Relaxed structures from a DFT study of these cases:
- an O vacancy with added 2 H near the interface of amorphous Al2O3 on amorphous InGaZn4O7
- an O vacancy near the interface of amorphous Al2O3 on amorphous InGaZn4O7

They can include metastable forms and reference structures, such as a clean host or a free molecule. Learned potentials proposed many of the starting structures, and made any amorphous part.

A periodic cell (Al52Ga11H2In11O154Zn44, charge +2), relaxed in r2SCAN:
274
Lattice="11 0 0 0 11 0 0 0 25.5228" pbc="T T T"
O 5.468 3.68 0.021
Zn 3.56 4.355 0.089
O 8.67 7.82 0.198
H 0.011 2.648 0.264
In 7.818 5.757 0.385
Zn 2.221 7.004 0.426
Zn 5.185 8.529 0.4
Zn 0.627 0.297 0.591
Ga 6.556 0.428 0.57
Al 10.391 4.839 0.57
Zn 10.568 7.972 0.624
O 6.979 9.663 0.588
O 3.302 8.839 0.716
O 3.03 5.626 1.415
O 6.147 7.059 1.355
O 4.022 1.788 1.469
Zn 8.634 2.11 1.599
O 10.533 1.5 1.746
O 0.959 7.632 2.09
In 7.774 8.361 2.147
O 6.826 1.24 2.172
O 10.896 4.525 2.241
In 5.755 3.137 2.256
O 7.847 3.742 2.288
Zn 4.566 6.472 2.349
O 1.669 10.766 2.376
Zn 1.437 5.721 2.648
Zn 2.465 8.946 2.596
Ga 3.084 0.974 2.829
O 8.928 6.707 2.783
O 9.534 9.458 2.926
Zn 10.8 10.926 3.04
Zn 0.376 2.778 3.151
O 4.908 4.821 3.288
Zn 10.472 7.721 3.604
O 3.802 7.859 3.576
O 6.906 9.502 3.637
O 2.212 2.399 3.677
In 8.978 4.797 3.711
O 4.261 10.916 3.746
Zn 6.217 0.516 3.869
O 5.386 2.437 4.371
O 2.001 5.414 4.484
Zn 5.265 8.85 4.477
Ga 8.592 9.971 4.586
O 10.252 3.271 4.72
In 3.469 3.766 4.654
Zn 5.742 5.71 4.83
O 10.295 0.126 4.893
O 0.908 8.355 4.865
Zn 2.606 7.282 5.074
O 9.999 6.167 5.216
O 7.638 0.401 5.318
O 7.554 4.988 5.3
Zn 4.232 0.522 5.619
O 6.342 7.349 5.589
Zn 0.854 10.21 5.612
O 8.963 8.543 5.677
In 0.435 4.731 5.8
Zn 9.451 1.601 5.919
Ga 8.126 6.811 5.928
O 4.665 4.625 6.087
O 2.42 0.192 6.226
In 6.434 3.193 6.18
O 5.022 9.753 6.184
O 1.907 3.521 6.68
In 10.72 7.792 6.664
O 3.286 7.703 6.826
Zn 6.608 10.818 6.9
O 5.349 1.438 6.985
Zn 1.578 1.621 7.122
O 8.192 2.42 7.143
Zn 5.421 8.158 7.265
Zn 2.972 9.577 7.382
O 0.657 6.075 7.509
O 0.726 9.417 7.48
O 10.734 1.46 7.61
O 8.783 6.932 7.745
Zn 4.711 5.119 7.964
O 6.273 4.031 8.203
Zn 2.395 6.802 8.251
O 6.757 9.595 8.393
Ga 2.013 3.85 8.541
O 5.622 6.75 8.549
Zn 4.269 1.196 8.57
Zn 9.745 2.844 8.561
Zn 0.059 10.81 8.657
Zn 7.041 2.368 8.809
O 2.611 2.133 8.933
Zn 7.319 5.615 8.873
O 3.889 10.309 8.935
Zn 10.296 5.694 9
O 3.166 5.123 9.149
In 8.354 8.519 9.18
O 8.825 4.463 9.327
O 0.441 3.966 9.46
O 9.531 10.144 9.717
O 5.716 1.414 9.923
O 2.395 7.735 9.879
O 8.599 2.051 10.088
Zn 5.71 10.236 10.064
O 10.45 7.165 10.253
O 1.181 10.976 10.258
O 7.54 7.07 10.434
Zn 5.53 7.292 10.401
In 2.864 9.627 10.694
Ga 8.582 0.385 10.837
In 2.147 1.715 10.993
Ga 8.454 3.697 11.109
Ga 1.09 7.287 11.061
Zn 3.482 5.144 11.204
O 6.628 3.931 11.323
O 4.783 8.859 11.254
O 7.199 10.348 11.322
Ga 5.43 2.501 11.368
Zn 0.443 4.407 11.411
Zn 10.808 10.009 11.426
O 3.736 3.228 11.604
Zn 9 6.97 11.734
O 3.491 0.341 11.81
O 9.633 4.965 11.833
O 4.942 6.163 11.956
O 1.715 5.8 12.067
O 1.203 8.828 12.06
O 9.78 0.427 12.226
O 0.736 2.664 12.189
Zn 6.493 5.337 12.74
O 9.4 8.651 12.681
O 8.459 2.672 12.876
Zn 4.731 7.867 12.98
Zn 7.743 9.6 13.011
O 5.643 1.639 13.101
Ga 10.181 2.003 13.145
Al 4.122 0.576 13.409
O 8.015 6.25 13.608
Zn 0.022 8.614 13.704
Zn 9.697 5.33 13.784
Zn 4.254 3.334 13.925
O 3.018 7.57 13.904
Al 2.007 6.117 14.013
Ga 7.085 2.462 14.074
O 6.335 8.341 14.11
Zn 1.56 2.712 14.168
O 3.192 1.704 14.292
O 6.142 4.104 14.293
O 2.671 4.467 14.27
O 0.248 6.704 14.273
O 4.223 10.025 14.323
O 10.539 3.766 14.374
O 0.173 1.31 14.485
O 7.197 10.665 14.588
O 1.233 9.675 14.847
Al 7.589 7.348 14.943
Al 2.854 8.976 14.941
Al 5.778 9.79 15.225
Al 0.363 0.035 15.586
O 7.764 1.928 15.726
Al 8.128 0.228 15.935
O 9.03 7.855 15.874
Al 5.858 4.794 16.006
O 4.35 5.75 16.009
O 9.702 10.457 15.96
O 4.529 3.293 16.113
Al 10.715 3.791 16.093
O 1.862 6.078 16.073
Al 0.21 6.745 16.099
Al 2.965 4.453 16.152
O 6.872 6.386 16.23
O 1.446 3.304 16.347
O 5.263 0.208 16.556
O 10.073 5.449 16.551
O 3.177 8.507 16.607
O 6.354 8.973 16.692
O 7.339 4.17 16.951
Al 9.729 9.007 16.974
O 0.881 0.534 17.124
Al 4.737 1.829 17.051
O 0.333 8.253 17.1
O 9.804 2.852 17.215
Al 3.434 6.575 17.345
Al 8.425 5.497 17.378
Al 7.876 2.545 17.484
Al 1.53 2.03 17.608
O 7.717 0.124 17.704
Al 6.366 7.548 17.769
O 3.105 4.748 17.948
Al 1.929 8.778 17.856
O 3.225 1.614 17.993
Al 6.051 10.342 17.954
O 6.079 2.371 18.155
O 4.959 6.68 18.424
O 7.731 6.697 18.529
O 2.368 7.265 18.614
O 9.488 9.518 18.673
O 2.261 10.123 18.949
Al 10.083 3.164 19.012
O 9.131 4.673 18.991
O 8.719 1.982 19.132
O 0.962 2.951 19.065
O 5.972 8.928 19.067
Al 8.924 0.208 19.195
O 5.098 0.256 19.389
Al 3.331 0.478 19.364
Al 2.545 4.266 19.491
Al 5.648 3.145 19.645
O 6.394 4.711 19.982
O 1.13 5.341 20.041
Al 8.163 5.741 20.009
Al 5.167 5.977 20.024
O 3.906 3.016 20.145
Al 10.012 8.601 20.078
O 0.739 8.503 20.222
O 10.706 0.348 20.285
Al 1.985 7.046 20.312
O 9.324 7.084 20.43
Al 5.038 8.658 20.532
Al 1.222 10.236 20.512
O 7.802 10.815 20.546
O 3.579 5.531 20.619
Al 6.156 0.31 20.862
O 3.33 8.31 20.941
O 2.474 0.519 20.954
O 6.111 2.116 21.071
O 10.235 3.197 21.122
O 5.879 7.175 21.149
Al 0.631 4.372 21.364
Al 10.709 1.468 21.679
H 6.737 2.53 21.688
O 9.573 9.248 21.677
O 5.316 9.987 21.651
O 8.409 5.463 21.83
Al 3.783 2.764 21.93
O 2.205 3.749 22.014
O 1.843 6.64 22.113
Al 9.07 7.209 22.178
Al 8.434 10.493 22.215
Al 9.155 4.065 22.455
Al 3.295 5.386 22.52
O 0.939 10.164 22.471
O 9.232 1.145 22.553
Al 3.016 8.047 22.703
Al 2.256 0.418 22.837
O 4.677 4.069 22.784
O 6.854 0.321 22.95
O 0.935 1.799 22.937
O 3.824 1.352 22.993
O 10.848 4.72 22.953
Al 6.02 7.18 23.039
O 7.713 7.852 23.03
O 4.24 6.82 23.134
O 7.653 3.268 23.228
O 10.476 7.494 23.228
Al 10.606 9.312 23.377
O 3.379 9.739 23.39
Al 5.152 10.399 23.409
Al 7.95 1.548 23.687
Al 0.831 6.387 23.68
Al 1.385 3.404 23.859
Al 6.05 4.159 23.934
O 8.968 9.977 23.918
O 2.206 5.123 24.057
O 6.528 5.809 24.104
O 5.836 8.792 24.07
O 1.954 7.844 24.204
Al 7.747 8.86 24.573
O 2.652 2.825 24.937
Al 2.287 9.491 24.892
O 2.241 0.298 24.953
O 5.074 0.347 24.991
Al 3.651 1.43 25.243
O 10.97 3.39 25.154
O 0.378 9.558 25.152
O 7.958 1.448 25.383
O 0.243 6.197 25.419

A periodic cell (Al52Ga11H2In11O154Zn44, charge +2), relaxed in r2SCAN:
274
Lattice="11 0 0 0 11 0 0 0 25.5228" pbc="T T T"
H 0.105 2.618 0.103
O 5.512 3.729 0.087
Zn 3.598 4.39 0.097
O 8.688 7.817 0.189
In 7.875 5.734 0.378
Zn 5.22 8.548 0.391
Al 10.494 4.808 0.526
Zn 0.612 0.268 0.634
Ga 6.615 0.438 0.566
Zn 2.308 7.118 0.565
O 7.017 9.671 0.578
Zn 10.574 7.972 0.658
O 3.348 8.901 0.776
O 3.054 5.632 1.432
O 6.163 7.073 1.366
O 3.994 1.849 1.59
Zn 8.648 2.151 1.59
O 10.534 1.5 1.757
O 0.988 7.645 2.106
In 7.788 8.354 2.14
O 6.841 1.259 2.175
O 10.948 4.508 2.208
In 5.77 3.159 2.283
O 7.855 3.778 2.282
Zn 4.605 6.478 2.369
O 1.661 10.77 2.46
Zn 1.453 5.715 2.661
Zn 2.495 8.988 2.675
O 8.965 6.705 2.766
Ga 3.063 0.981 2.923
O 9.542 9.454 2.931
Zn 10.776 10.943 3.062
Zn 0.376 2.778 3.152
O 4.91 4.831 3.321
Zn 10.48 7.725 3.625
O 3.816 7.852 3.603
O 6.912 9.499 3.63
In 8.983 4.81 3.716
O 2.187 2.397 3.76
O 4.268 10.905 3.775
Zn 6.219 0.522 3.866
O 5.397 2.441 4.388
O 2.002 5.418 4.498
Zn 5.285 8.847 4.494
Ga 8.584 9.965 4.59
O 10.246 3.281 4.713
In 3.471 3.774 4.678
O 10.282 0.12 4.914
Zn 5.741 5.718 4.86
O 0.918 8.354 4.876
Zn 2.614 7.274 5.094
O 10.005 6.169 5.219
O 7.631 0.395 5.323
O 7.56 4.995 5.309
O 6.349 7.355 5.609
Zn 0.852 10.21 5.615
Zn 4.244 0.508 5.651
O 8.971 8.535 5.672
In 0.433 4.728 5.806
Zn 9.445 1.597 5.927
Ga 8.129 6.811 5.944
O 4.666 4.626 6.109
O 2.42 0.188 6.228
In 6.437 3.193 6.189
O 5.03 9.746 6.198
O 1.907 3.524 6.687
In 10.722 7.792 6.678
O 3.287 7.7 6.844
Zn 6.615 10.811 6.911
O 5.359 1.434 7.003
Zn 1.577 1.623 7.113
O 8.192 2.42 7.146
Zn 5.417 8.158 7.285
Zn 2.95 9.569 7.397
O 0.656 6.071 7.515
O 0.73 9.418 7.486
O 10.736 1.464 7.609
O 8.793 6.938 7.753
Zn 4.707 5.105 7.988
O 6.272 4.021 8.214
Zn 2.393 6.792 8.263
O 6.755 9.584 8.399
Ga 2.006 3.844 8.548
Zn 4.263 1.189 8.578
Zn 9.742 2.844 8.564
O 5.619 6.739 8.557
Zn 0.056 10.815 8.657
Zn 7.033 2.354 8.81
O 2.605 2.127 8.933
Zn 7.312 5.608 8.886
O 3.881 10.303 8.937
Zn 10.29 5.694 9.004
O 3.158 5.115 9.16
In 8.351 8.517 9.2
O 8.82 4.46 9.327
O 0.431 3.96 9.459
O 9.531 10.145 9.712
O 5.712 1.402 9.929
O 2.383 7.729 9.886
O 8.592 2.046 10.085
Zn 5.7 10.228 10.065
O 10.443 7.163 10.258
O 1.173 10.969 10.259
O 7.533 7.06 10.439
Zn 5.523 7.284 10.407
In 2.854 9.62 10.696
Ga 8.576 0.379 10.833
In 2.137 1.709 10.991
Ga 8.442 3.69 11.107
Ga 1.08 7.283 11.072
Zn 3.467 5.134 11.214
O 6.615 3.923 11.318
O 4.772 8.853 11.251
O 7.204 10.321 11.303
Ga 5.419 2.493 11.368
Zn 0.431 4.401 11.411
Zn 10.8 10.003 11.428
O 3.725 3.218 11.604
Zn 8.992 6.958 11.738
O 3.484 0.337 11.801
O 9.621 4.956 11.829
O 4.929 6.152 11.954
O 1.702 5.79 12.069
O 1.197 8.827 12.068
O 9.769 0.422 12.223
O 0.725 2.657 12.182
Zn 6.477 5.323 12.738
O 9.399 8.643 12.672
O 8.443 2.663 12.87
Zn 4.71 7.855 12.973
Zn 7.737 9.582 12.998
O 5.634 1.621 13.094
Ga 10.168 1.999 13.14
Al 4.111 0.567 13.401
O 7.999 6.238 13.598
Zn 0.011 8.614 13.71
Zn 9.682 5.324 13.78
Zn 4.238 3.324 13.931
O 2.999 7.555 13.896
Al 1.992 6.101 14.019
Ga 7.069 2.448 14.066
O 6.32 8.329 14.082
Zn 1.552 2.7 14.159
O 3.183 1.692 14.288
O 6.119 4.087 14.288
O 2.657 4.452 14.272
O 0.229 6.696 14.264
O 4.204 10.008 14.299
O 10.523 3.753 14.355
O 0.167 1.3 14.471
O 7.192 10.645 14.57
Al 7.559 7.335 14.93
Al 2.84 8.963 14.93
O 1.221 9.671 14.86
Al 5.76 9.78 15.194
Al 0.348 0.038 15.589
O 7.747 1.909 15.714
Al 8.116 0.21 15.92
O 8.989 7.852 15.861
O 9.691 10.442 15.941
Al 5.831 4.771 16.004
O 4.324 5.727 16.021
O 4.513 3.278 16.124
Al 10.697 3.775 16.072
O 1.838 6.06 16.063
Al 0.19 6.721 16.087
Al 2.94 4.437 16.167
O 6.845 6.361 16.209
O 1.425 3.298 16.338
O 5.259 0.196 16.514
O 10.046 5.431 16.524
O 3.162 8.483 16.589
O 6.3 8.937 16.656
O 7.311 4.151 16.941
Al 4.729 1.805 17.049
Al 9.704 8.995 16.957
O 0.826 0.569 17.127
O 0.299 8.222 17.087
O 9.772 2.848 17.188
Al 8.405 5.474 17.35
Al 3.423 6.546 17.363
Al 7.856 2.529 17.467
Al 1.512 2.045 17.614
O 7.705 0.081 17.685
Al 6.351 7.525 17.748
Al 1.901 8.734 17.817
Al 6.036 10.296 17.91
O 3.205 1.599 17.978
O 3.055 4.736 17.97
O 6.078 2.326 18.154
O 4.947 6.669 18.423
O 7.737 6.697 18.486
O 2.362 7.26 18.614
O 9.486 9.51 18.662
O 2.184 10.095 18.879
Al 10.062 3.15 18.977
O 9.102 4.653 18.979
O 6.034 8.892 19.05
O 8.706 1.965 19.106
O 0.92 2.96 19.06
Al 8.907 0.194 19.189
O 5.051 0.154 19.291
Al 3.296 0.4 19.286
Al 2.521 4.261 19.545
Al 5.665 3.108 19.652
O 6.371 4.705 19.932
O 1.083 5.398 20.037
Al 8.116 5.745 19.965
Al 5.144 5.966 20.026
Al 10.01 8.569 20.042
O 3.886 3.077 20.156
O 0.728 8.482 20.222
O 10.682 0.335 20.305
Al 1.998 7.055 20.319
O 9.343 7.041 20.397
Al 5.088 8.665 20.52
Al 1.19 10.212 20.473
O 3.539 5.564 20.621
O 7.789 10.844 20.552
Al 6.117 0.34 20.756
O 2.474 0.444 20.877
O 3.366 8.33 20.927
O 5.933 2.061 21.092
O 10.188 3.196 21.125
O 5.89 7.164 21.14
Al 0.503 4.466 21.345
O 5.36 10.005 21.624
Al 10.724 1.469 21.693
O 9.526 9.19 21.657
Al 4.343 2.571 21.847
O 8.273 5.482 21.767
O 2.013 3.872 22.026
O 1.853 6.707 22.145
Al 9.042 7.285 22.12
Al 8.423 10.506 22.222
Al 8.883 3.969 22.269
O 0.95 10.124 22.448
Al 3.27 5.325 22.486
O 9.229 1.174 22.565
Al 2.338 0.376 22.705
Al 3.089 8.069 22.694
O 4.679 4.045 22.802
O 3.963 1.196 22.872
O 1.024 1.729 22.909
O 10.488 4.768 22.905
Al 6.018 7.175 23.047
O 7.708 7.847 23.047
O 6.891 0.267 23.053
O 4.249 6.779 23.108
O 10.502 7.427 23.213
O 7.592 3.284 23.3
H 10.203 5.611 23.31
Al 10.634 9.295 23.38
O 3.373 9.781 23.388
Al 5.153 10.505 23.377
Al 7.917 1.572 23.682
Al 1.592 3.314 23.775
Al 1.038 6.539 23.78
O 9.02 9.949 23.904
Al 6.048 4.171 23.97
O 2.207 5.121 24.064
O 6.532 5.821 24.137
O 5.812 8.813 24.056
O 2.088 7.88 24.278
Al 7.755 8.873 24.566
O 2.88 2.813 24.83
Al 2.341 9.547 24.93
O 5.088 0.38 25.049
O 2.274 0.322 25.112
O 0.157 3.412 25.068
O 0.417 9.539 25.147
Al 3.675 1.4 25.42
O 8.011 1.457 25.384
O 0.281 6.223 25.405

A periodic cell (Al52Ga11H2In11O154Zn44, charge +2), relaxed in r2SCAN:
274
Lattice="11 0 0 0 11 0 0 0 25.5228" pbc="T T T"
Al 3.662 1.361 0.075
O 5.575 3.767 0.136
Zn 3.647 4.396 0.108
Zn 0.547 1.331 0.206
O 8.685 7.759 0.199
Zn 5.104 8.695 0.36
Al 10.924 4.583 0.516
Zn 2.296 7.109 0.496
Ga 6.64 0.44 0.578
Zn 10.595 8.039 0.568
O 6.996 9.667 0.557
In 8.407 5.556 0.73
O 3.231 8.95 0.768
O 6.021 7.146 1.21
O 3.087 5.66 1.395
Zn 8.664 2.173 1.621
O 3.99 1.872 1.725
O 10.514 1.534 1.831
O 0.966 7.607 2.081
In 7.721 8.306 2.09
O 6.862 1.284 2.18
O 0.236 4.393 2.208
In 5.804 3.192 2.311
O 7.902 3.802 2.366
Zn 4.607 6.528 2.356
Zn 1.561 5.738 2.711
O 8.803 6.539 2.663
Zn 2.443 8.937 2.695
O 9.571 9.314 2.843
Zn 10.795 10.822 2.805
O 1.727 10.706 2.883
Ga 3.09 0.944 3.075
Zn 0.41 2.704 3.259
O 4.946 4.881 3.314
Zn 10.511 7.646 3.56
O 3.844 7.883 3.605
O 6.961 9.495 3.592
Zn 6.293 0.612 3.93
O 2.231 2.383 3.9
In 8.975 4.788 3.891
O 4.413 10.966 3.871
O 5.521 2.531 4.413
O 2.14 5.441 4.529
Zn 5.289 8.948 4.474
Ga 8.639 9.954 4.505
In 3.546 3.777 4.695
O 10.267 0.101 4.756
O 10.264 3.271 4.782
O 0.97 8.355 4.845
Zn 5.731 5.755 4.862
O 10.222 6.171 4.999
Zn 2.675 7.319 5.115
O 7.687 0.356 5.34
O 7.588 5.133 5.439
Zn 0.899 10.248 5.412
O 6.221 7.413 5.625
O 8.966 8.473 5.567
Zn 4.248 0.465 5.764
In 0.536 4.743 5.777
Zn 9.444 1.531 5.903
Ga 7.959 6.953 6.045
O 4.708 4.646 6.141
O 2.403 0.181 6.239
In 6.449 3.232 6.249
O 5.103 9.77 6.224
In 10.73 7.793 6.578
O 1.95 3.532 6.715
O 3.252 7.749 6.895
Zn 6.669 10.802 6.931
O 5.391 1.449 7.045
Zn 1.56 1.637 7.077
O 8.195 2.414 7.141
Zn 5.291 8.208 7.338
O 0.659 9.455 7.411
O 0.624 6.087 7.491
Zn 2.731 9.575 7.49
O 10.722 1.469 7.577
O 8.795 6.994 7.741
Zn 4.71 5.115 8.021
O 6.265 4.015 8.279
Zn 2.358 6.768 8.269
O 6.783 9.608 8.447
Zn 9.723 2.855 8.529
Zn 4.254 1.154 8.589
Ga 2.019 3.823 8.574
O 5.622 6.759 8.558
Zn 0.032 10.825 8.632
Zn 7.014 2.311 8.811
O 2.606 2.108 8.946
Zn 7.302 5.604 8.929
O 3.856 10.269 8.926
Zn 10.296 5.702 8.991
O 3.151 5.121 9.176
In 8.371 8.522 9.238
O 8.829 4.471 9.317
O 0.433 3.965 9.457
O 9.539 10.159 9.728
O 5.697 1.377 9.95
O 2.345 7.747 9.871
O 8.588 2.045 10.072
Zn 5.712 10.226 10.085
O 1.174 10.961 10.233
O 10.422 7.165 10.26
Zn 5.522 7.286 10.413
O 7.529 7.052 10.45
In 2.855 9.614 10.711
Ga 8.579 0.389 10.848
In 2.126 1.697 10.995
Ga 8.441 3.682 11.097
Ga 1.061 7.288 11.073
Zn 3.459 5.129 11.233
O 6.614 3.918 11.317
O 4.773 8.853 11.26
O 7.212 10.329 11.329
Ga 5.415 2.49 11.374
Zn 0.428 4.394 11.406
Zn 10.811 10.017 11.421
O 3.722 3.212 11.614
O 3.464 0.328 11.823
O 9.617 4.945 11.827
Zn 8.988 6.949 11.755
O 4.927 6.151 11.955
O 1.692 5.793 12.062
O 1.192 8.83 12.073
O 9.782 0.427 12.228
O 0.729 2.656 12.191
Zn 6.474 5.316 12.737
O 9.396 8.639 12.679
O 8.435 2.648 12.858
Zn 4.712 7.848 12.983
Zn 7.746 9.582 13.013
O 5.627 1.617 13.099
Ga 10.167 2.004 13.155
Al 4.108 0.558 13.416
O 7.994 6.231 13.597
Zn 0.008 8.62 13.713
Zn 9.672 5.307 13.777
Zn 4.236 3.319 13.927
O 2.99 7.549 13.887
Al 1.978 6.097 14.016
Ga 7.069 2.443 14.064
O 6.32 8.325 14.091
Zn 1.556 2.68 14.167
O 0.21 6.688 14.242
O 3.191 1.683 14.313
O 6.122 4.084 14.286
O 2.648 4.445 14.257
O 4.203 9.995 14.312
O 10.497 3.729 14.357
O 0.17 1.282 14.475
O 7.19 10.647 14.575
Al 7.561 7.326 14.932
Al 2.839 8.946 14.935
O 1.222 9.659 14.88
Al 5.766 9.775 15.201
Al 0.342 0.027 15.604
O 7.758 1.909 15.708
Al 8.118 0.208 15.924
O 9.005 7.827 15.857
Al 5.827 4.772 16.001
O 4.315 5.729 15.998
O 1.814 6.057 16.037
O 9.685 10.423 15.952
O 4.512 3.286 16.116
Al 10.687 3.765 16.073
Al 2.93 4.442 16.147
Al 0.157 6.718 16.063
O 6.839 6.362 16.212
O 1.418 3.3 16.327
O 5.253 0.189 16.517
O 10.035 5.418 16.518
O 3.159 8.439 16.591
O 6.336 8.945 16.661
O 7.311 4.151 16.944
Al 4.727 1.809 17.031
Al 9.686 8.976 16.975
O 0.803 0.58 17.14
O 0.282 8.202 17.084
O 9.775 2.84 17.2
Al 3.425 6.545 17.35
Al 8.406 5.47 17.36
Al 7.858 2.523 17.464
Al 1.502 2.055 17.609
O 7.702 0.095 17.686
Al 6.354 7.527 17.748
Al 1.879 8.681 17.806
O 3.197 1.599 17.946
O 3.047 4.746 17.945
Al 6.039 10.305 17.917
O 6.075 2.329 18.134
O 4.949 6.658 18.401
O 7.746 6.704 18.492
O 2.357 7.227 18.626
O 9.436 9.481 18.675
O 2.174 10.058 18.829
Al 10.058 3.138 18.994
O 9.11 4.655 18.988
O 5.978 8.893 19.042
O 8.68 1.974 19.108
O 0.929 2.962 19.062
Al 8.897 0.199 19.199
Al 3.282 0.374 19.217
O 5.037 0.163 19.293
Al 2.543 4.277 19.525
Al 5.692 3.135 19.624
O 6.385 4.742 19.927
Al 8.111 5.731 19.976
Al 5.141 5.989 20.013
O 3.921 3.126 20.111
O 1.089 5.347 20.086
Al 9.94 8.559 20.087
O 10.647 0.339 20.236
O 0.674 8.459 20.182
Al 1.956 7.045 20.33
Al 1.146 10.194 20.395
O 9.283 7.035 20.471
Al 5.014 8.707 20.508
O 7.748 10.864 20.549
O 3.546 5.596 20.624
Al 6.084 0.379 20.776
O 2.429 0.453 20.773
O 3.294 8.379 20.955
O 5.952 2.113 21.07
O 10.211 3.134 21.107
O 5.84 7.21 21.131
Al 0.58 4.324 21.362
O 5.317 10.027 21.629
Al 10.746 1.378 21.697
O 9.5 9.258 21.657
Al 4.355 2.635 21.812
O 8.275 5.413 21.797
O 2.146 3.796 22.007
O 1.827 6.687 22.145
Al 9.033 7.122 22.217
Al 8.364 10.517 22.219
Al 8.948 3.932 22.289
O 0.893 10.175 22.344
Al 3.286 5.371 22.488
Al 2.368 0.347 22.561
O 9.241 1.175 22.587
Al 2.992 8.115 22.73
O 3.981 1.188 22.75
O 4.747 4.086 22.806
O 1.091 1.687 22.889
O 10.577 4.679 22.95
O 6.838 0.35 23.024
Al 5.94 7.3 22.991
O 4.206 6.853 23.113
O 7.676 7.761 23.074
O 10.475 7.47 23.209
Al 10.57 9.316 23.325
O 7.632 3.312 23.354
O 3.256 9.874 23.439
Al 5.099 10.588 23.37
Al 7.923 1.577 23.698
Al 1.785 3.243 23.746
Al 0.924 6.499 23.735
H 10.776 4.094 23.76
O 8.914 9.944 23.884
Al 6.088 4.148 24.011
O 2.245 5.088 24.043
O 5.776 8.877 24.016
O 6.362 5.902 24.236
O 2.002 7.893 24.261
Al 7.735 8.819 24.577
O 3.067 2.775 24.811
O 0.335 3.251 24.939
O 0.309 9.568 25.026
Al 2.135 9.632 24.992
O 5.062 0.395 25.09
H 6.076 6.214 25.134
O 2.178 0.399 25.38
O 8.03 1.464 25.4
O 0.318 6.16 25.412
